Relaxed point defects in Gd2RhAg (P4/mmm)

Each is one defect in a periodic cell, named by the atoms that it adds and removes. Nearby atoms may have rearranged, and its site needn't be the most stable one. Unless it was free, the lattice is the bulk crystal's, which may come from another functional.

One Ag vacancy (Ag11Gd24Rh12), relaxed in r2SCAN:
47
Lattice="7.0569 -3.5285 7.1984 3.5285 -7.0569 -7.1984 7.0569 3.5285 -7.1984" pbc="T T T"
Gd 10.603 -3.517 -12.718
Ag 8.765 -1.773 -10.8
Gd 10.601 -3.51 -8.882
Gd 7.06 -3.53 -8.845
Rh 5.29 -5.297 -7.179
Rh 8.836 -5.268 -7.213
Rh 12.354 -5.279 -7.22
Rh 5.289 -1.778 -7.177
Rh 8.806 -1.789 -7.184
Gd 10.581 -7.058 -5.551
Gd 10.582 -3.527 -5.552
Gd 14.119 -3.534 -5.553
Gd 14.111 -7.066 -5.548
Gd 7.04 -7.035 -5.524
Gd 3.545 -3.557 -5.515
Gd 7.041 -3.547 -5.515
Gd 7.057 -0.003 -5.541
Gd 10.584 0.006 -5.549
Ag 12.343 -8.824 -3.589
Ag 8.878 -5.284 -3.596
Ag 12.35 -5.293 -3.599
Ag 12.357 -1.762 -3.609
Ag 5.286 -1.729 -3.599
Ag 8.822 -1.747 -3.596
Ag 5.292 1.747 -3.602
Ag 8.828 1.729 -3.599
Gd 7.04 -7.028 -1.683
Gd 3.546 -3.55 -1.675
Gd 7.04 -3.54 -1.679
Gd 10.589 -3.519 -1.65
Gd 7.056 0.003 -1.658
Gd 10.588 0.01 -1.655
Gd 10.58 -7.051 -1.645
Gd 14.118 -3.528 -1.648
Gd 3.53 -0.006 -1.65
Rh 8.804 -8.8 -0.015
Rh 5.296 -5.289 -0.019
Rh 8.838 -5.313 0.015
Rh 1.793 -1.783 -0.021
Rh 8.788 -1.804 -0.032
Rh 5.264 -1.746 0.021
Rh 12.383 -1.724 0.032
Gd 7.059 -3.529 1.649
Gd 10.583 -3.538 1.655
Ag 8.824 -5.294 3.601
Ag 5.29 -1.763 3.597
Gd 7.055 -3.528 5.55

One interstitial H atom (Ag8Gd16HRh8), relaxed in r2SCAN with the lattice free:
33
Lattice="-3.5429 0 7.1429 -7.0846 7.0967 0.0005 0 -14.1934 0" pbc="T T T"
Rh -1.78 -8.842 0.002
Rh -1.78 -5.356 0.002
Gd -3.548 -0.003 1.646
Gd -3.523 -10.662 1.661
Gd -7.119 -7.099 1.672
Gd -3.508 -7.099 1.671
Gd -7.101 -3.546 1.664
Gd -3.523 -3.537 1.661
Gd -7.075 -0.003 1.651
Gd -7.101 3.541 1.664
Ag -5.304 -8.86 3.533
Ag -5.304 -5.339 3.533
Ag -8.864 -5.339 3.607
Ag -8.849 -1.766 3.584
Ag -5.319 -1.766 3.557
Ag -8.849 1.761 3.584
Ag -5.319 1.761 3.557
Ag -8.864 5.334 3.607
Gd -3.56 -10.633 5.479
Gd -7.049 -7.099 5.469
Gd -3.536 -7.099 5.494
Gd -3.56 -3.565 5.479
Gd -7.067 -3.546 5.477
Gd -7.094 -0.003 5.49
Gd -3.575 -0.003 5.469
Gd -7.067 3.541 5.477
H -8.856 -7.099 7.142
Rh -8.856 -5.233 7.142
Rh -8.856 -1.832 7.142
Rh -5.304 -1.746 7.138
Rh -5.304 1.741 7.138
Rh -8.856 1.827 7.142
Rh -8.856 5.228 7.142

One Gd vacancy (Ag12Gd23Rh12, net moment 7.2 μB), relaxed in r2SCAN:
47
Lattice="7.0569 -3.5285 7.1984 3.5285 -7.0569 -7.1984 7.0569 3.5285 -7.1984" pbc="T T T"
Ag 8.998 -1.97 -10.918
Ag 8.924 -5.241 -10.783
Ag 12.239 -5.239 -10.786
Gd 7.122 -3.468 -8.898
Gd 10.583 -3.541 -8.731
Rh 15.611 -5.069 -7.265
Rh 5.556 -5.048 -7.298
Rh 8.85 -5.29 -7.097
Rh 12.333 -5.302 -7.082
Rh 8.856 -1.723 -7.145
Gd 7.045 0.264 -5.661
Gd 6.883 -7.095 -5.61
Gd 14.266 -7.142 -5.59
Gd 3.537 -3.693 -5.609
Gd 10.579 -7.113 -5.516
Gd 14.125 -3.489 -5.478
Gd 7.077 -3.444 -5.542
Gd 10.645 -0.007 -5.546
Gd 10.623 -3.497 -5.441
Ag 5.161 -5.462 -3.687
Ag 8.763 -5.375 -3.723
Ag 12.392 -5.4 -3.7
Ag 5.371 -1.651 -3.689
Ag 8.715 -1.619 -3.671
Ag 12.563 -1.521 -3.38
Gd 3.575 -3.556 -1.789
Gd 10.523 -3.581 -1.78
Gd 7.03 -3.537 -1.763
Gd 10.595 -7.063 -1.681
Gd 7.006 -7.016 -1.691
Gd 14.132 -3.58 -1.732
Gd 10.534 0.031 -1.686
Gd 3.567 0.053 -1.707
Gd 7.047 0.011 -1.602
Rh 2.035 -1.994 -0.179
Rh 12.069 -2.025 -0.178
Rh 8.798 -5.305 -0.053
Rh 5.303 -1.769 -0.062
Rh 8.791 -1.8 -0.061
Rh 5.294 -5.286 -0.003
Rh 12.343 -5.28 -0.009
Gd 10.521 -3.633 1.632
Gd 7.058 -3.531 1.563
Ag 5.445 -1.92 3.742
Ag 8.697 -1.89 3.699
Ag 8.6 -5.033 3.824
Gd 7.049 -3.528 6.538

One Rh vacancy (Ag12Gd24Rh11), relaxed in r2SCAN:
47
Lattice="7.0569 -3.5285 7.1984 3.5285 -7.0569 -7.1984 7.0569 3.5285 -7.1984" pbc="T T T"
Gd 10.564 -3.549 -12.737
Ag 8.809 -1.762 -10.795
Gd 7.078 -3.509 -8.859
Gd 10.592 -3.523 -8.88
Rh 8.82 -5.284 -7.201
Rh 12.35 -5.293 -7.199
Rh 15.878 -5.302 -7.196
Rh 8.835 -1.751 -7.209
Gd 3.509 -3.514 -5.552
Gd 7.077 -3.509 -5.558
Gd 10.593 -3.522 -5.552
Gd 7.081 -7.073 -5.543
Gd 10.584 -7.057 -5.522
Gd 14.107 -7.063 -5.516
Gd 14.105 -3.528 -5.547
Gd 7.058 -0.004 -5.537
Gd 10.596 -0.003 -5.548
Ag 12.341 -8.831 -3.565
Ag 5.301 -5.284 -3.633
Ag 8.835 -5.281 -3.599
Ag 12.341 -5.28 -3.585
Ag 5.294 -1.756 -3.595
Ag 8.821 -1.773 -3.616
Ag 12.35 -1.756 -3.582
Ag 5.305 1.762 -3.602
Ag 8.83 1.752 -3.613
Gd 7.059 -7.056 -1.677
Gd 10.562 -7.041 -1.656
Gd 3.534 -3.519 -1.677
Gd 7.064 -3.52 -1.667
Gd 10.575 -3.526 -1.651
Gd 14.113 -3.525 -1.662
Gd 7.066 -0.001 -1.652
Gd 3.548 -0.015 -1.647
Gd 10.578 -0.007 -1.647
Rh 5.297 -5.287 -0.058
Rh 8.807 -5.298 0
Rh 12.345 -5.302 -0.005
Rh 1.768 -1.755 0.005
Rh 5.308 -1.76 0
Rh 12.336 -1.777 0.011
Rh 8.817 -1.77 0.058
Gd 7.05 -3.537 1.667
Gd 10.58 -3.538 1.678
Ag 8.82 -5.301 3.595
Ag 5.279 -1.776 3.598
Gd 7.036 -3.548 5.558
